Relaxed surfaces of ErAl2Ge2 (P-3m1)

Miller indices refer to the conventional cell with roughly a = 4.2 Å, c = 6.6 Å. A slab's termination, or an adsorbate's site, needn't be the most stable one. Unless it was free, the lattice is the bulk crystal's, which may come from another functional.

A (01-12) slab (6 Al, 3 Er and 6 Ge atoms), relaxed in RPBE:
15
Lattice="4.3194 0 0 0 9.9691 0 0 0 21.1087" pbc="T T F"
Ge 2.16 2.331 7.604
Al 0 3.778 7.839
Er 0 0.307 8.079
Al 0 6.508 8.078
Ge 2.16 8.002 8.29
Ge 0 4.873 10.243
Al 2.16 6.356 10.456
Er 2.16 2.807 10.554
Al 2.16 9.227 10.652
Ge 0 0.741 10.865
Ge 2.16 7.582 12.819
Er 0 5.307 13.03
Al 0 9.076 13.031
Al 0 1.836 13.27
Ge 2.16 3.283 13.505

A (01-12) slab with H added as an adsorbate (12 Al, 6 Er, 12 Ge and 1 H atoms), relaxed in RPBE with the first 16 atoms held:
31
Lattice="8.6387 0 0 0 9.9691 0 0 0 21.1087" pbc="T T F"
Ge 2.16 2.331 6.354
Ge 6.479 2.331 6.354
Al 0 3.778 6.589
Al 4.319 3.778 6.589
Er 0 0.307 6.829
Er 4.319 0.307 6.829
Al 0 6.508 6.828
Al 4.319 6.508 6.828
Ge 2.16 8.002 7.04
Ge 6.479 8.002 7.04
Ge 0 4.873 8.993
Ge 4.319 4.873 8.993
Al 2.16 6.356 9.206
Al 6.479 6.356 9.206
Er 2.16 2.807 9.304
Er 6.479 2.807 9.304
Al 2.207 9.231 9.392
Al 6.432 9.231 9.392
Ge 0 0.655 9.623
Ge 4.319 0.757 9.618
Ge 2.203 7.567 11.57
Ge 6.437 7.567 11.57
Al 0 8.916 11.567
Er -0.001 5.301 11.777
Er 4.319 5.267 11.777
Al 4.32 9.112 11.783
Al 0 1.945 11.891
Al 4.32 1.847 12.037
Ge 2.164 3.298 12.276
Ge 6.475 3.298 12.276
H 0 0.318 12.728

A (01-12) slab with H added as an adsorbate (12 Al, 6 Er, 12 Ge and 1 H atoms), relaxed in RPBE with the first 16 atoms held:
31
Lattice="8.6387 0 0 0 9.9691 0 0 0 21.1087" pbc="T T F"
Ge 2.16 2.331 6.354
Ge 6.479 2.331 6.354
Al 0 3.778 6.589
Al 4.319 3.778 6.589
Er 0 0.307 6.829
Er 4.319 0.307 6.829
Al 0 6.508 6.828
Al 4.319 6.508 6.828
Ge 2.16 8.002 7.04
Ge 6.479 8.002 7.04
Ge 0 4.873 8.993
Ge 4.319 4.873 8.993
Al 2.16 6.356 9.206
Al 6.479 6.356 9.206
Er 2.16 2.807 9.304
Er 6.479 2.807 9.304
Al 6.479 9.242 9.397
Al 2.16 9.255 9.389
Ge 4.33 0.743 9.597
Ge 8.629 0.743 9.597
Ge 2.16 7.592 11.561
Ge 6.479 7.609 11.566
Er 4.377 5.407 11.729
Er 8.582 5.407 11.729
Al 0.005 9.089 11.777
Al 4.314 9.089 11.777
Al 4.386 1.818 11.977
Al 8.572 1.818 11.977
Ge 2.16 3.235 12.315
Ge 6.479 3.32 12.253
H 2.16 3.042 13.875

A (01-12) slab with N added as an adsorbate (12 Al, 6 Er, 12 Ge and 1 N atoms), relaxed in RPBE with the first 16 atoms held:
31
Lattice="8.6387 0 0 0 9.9691 0 0 0 21.1087" pbc="T T F"
Ge 2.16 2.331 6.354
Ge 6.479 2.331 6.354
Al 0 3.778 6.589
Al 4.319 3.778 6.589
Er 0 0.307 6.829
Er 4.319 0.307 6.829
Al 0 6.508 6.828
Al 4.319 6.508 6.828
Ge 2.16 8.002 7.04
Ge 6.479 8.002 7.04
Ge 0 4.873 8.993
Ge 4.319 4.873 8.993
Al 2.16 6.356 9.206
Al 6.479 6.356 9.206
Er 2.16 2.807 9.304
Er 6.479 2.807 9.304
Al 2.16 9.213 9.428
Al 6.479 9.17 9.468
Ge 0.006 0.7 9.676
Ge 4.314 0.7 9.676
Ge 6.479 7.395 11.544
N 2.16 4.001 11.557
Ge 2.16 7.535 11.59
Er 0.245 5.059 11.765
Er 4.074 5.059 11.765
Al 4.399 8.867 11.766
Al 8.559 8.867 11.766
Al 4.653 1.465 12.213
Al 8.305 1.465 12.213
Ge 6.479 3.27 12.331
Ge 2.16 2.259 12.373

A (01-12) slab with N added as an adsorbate (12 Al, 6 Er, 12 Ge and 1 N atoms), relaxed in RPBE with the first 16 atoms held:
31
Lattice="8.6387 0 0 0 9.9691 0 0 0 21.1087" pbc="T T F"
Ge 2.16 2.331 6.354
Ge 6.479 2.331 6.354
Al 0 3.778 6.589
Al 4.319 3.778 6.589
Er 0 0.307 6.829
Er 4.319 0.307 6.829
Al 0 6.508 6.828
Al 4.319 6.508 6.828
Ge 2.16 8.002 7.04
Ge 6.479 8.002 7.04
Ge 0 4.873 8.993
Ge 4.319 4.873 8.993
Al 2.16 6.356 9.206
Al 6.479 6.356 9.206
Er 2.16 2.807 9.304
Er 6.479 2.807 9.304
Al 2.169 9.235 9.395
Al 6.487 9.242 9.362
Ge 8.618 0.711 9.551
Ge 4.326 0.723 9.664
Ge 6.734 7.619 11.525
N 1.367 3.104 11.6
Ge 2.23 7.551 11.568
Er 4.664 5.652 11.745
Al 4.478 8.919 11.681
Er 0.323 5.044 11.779
Al 0.171 9.157 11.793
Al 8.593 1.862 11.854
Al 4.771 1.501 12.217
Ge 6.567 3.327 12.311
Ge 3.043 3.316 12.441

A (01-12) slab (12 Al, 6 Er and 12 Ge atoms), relaxed in RPBE with the first 16 atoms held:
30
Lattice="8.6387 0 0 0 9.9691 0 0 0 21.1087" pbc="T T F"
Ge 2.16 2.331 6.354
Ge 6.479 2.331 6.354
Al 0 3.778 6.589
Al 4.319 3.778 6.589
Er 0 0.307 6.829
Er 4.319 0.307 6.829
Al 0 6.508 6.828
Al 4.319 6.508 6.828
Ge 2.16 8.002 7.04
Ge 6.479 8.002 7.04
Ge 0 4.873 8.993
Ge 4.319 4.873 8.993
Al 2.16 6.356 9.206
Al 6.479 6.356 9.206
Er 2.16 2.807 9.304
Er 6.479 2.807 9.304
Al 2.16 9.231 9.402
Al 6.479 9.232 9.402
Ge 0 0.74 9.613
Ge 4.319 0.74 9.613
Ge 2.16 7.58 11.57
Ge 6.479 7.581 11.571
Er 0.001 5.314 11.773
Er 4.319 5.314 11.773
Al 0.001 9.073 11.769
Al 4.319 9.073 11.769
Al 0 1.839 12.009
Al 4.319 1.839 12.009
Ge 2.16 3.281 12.248
Ge 6.479 3.281 12.249
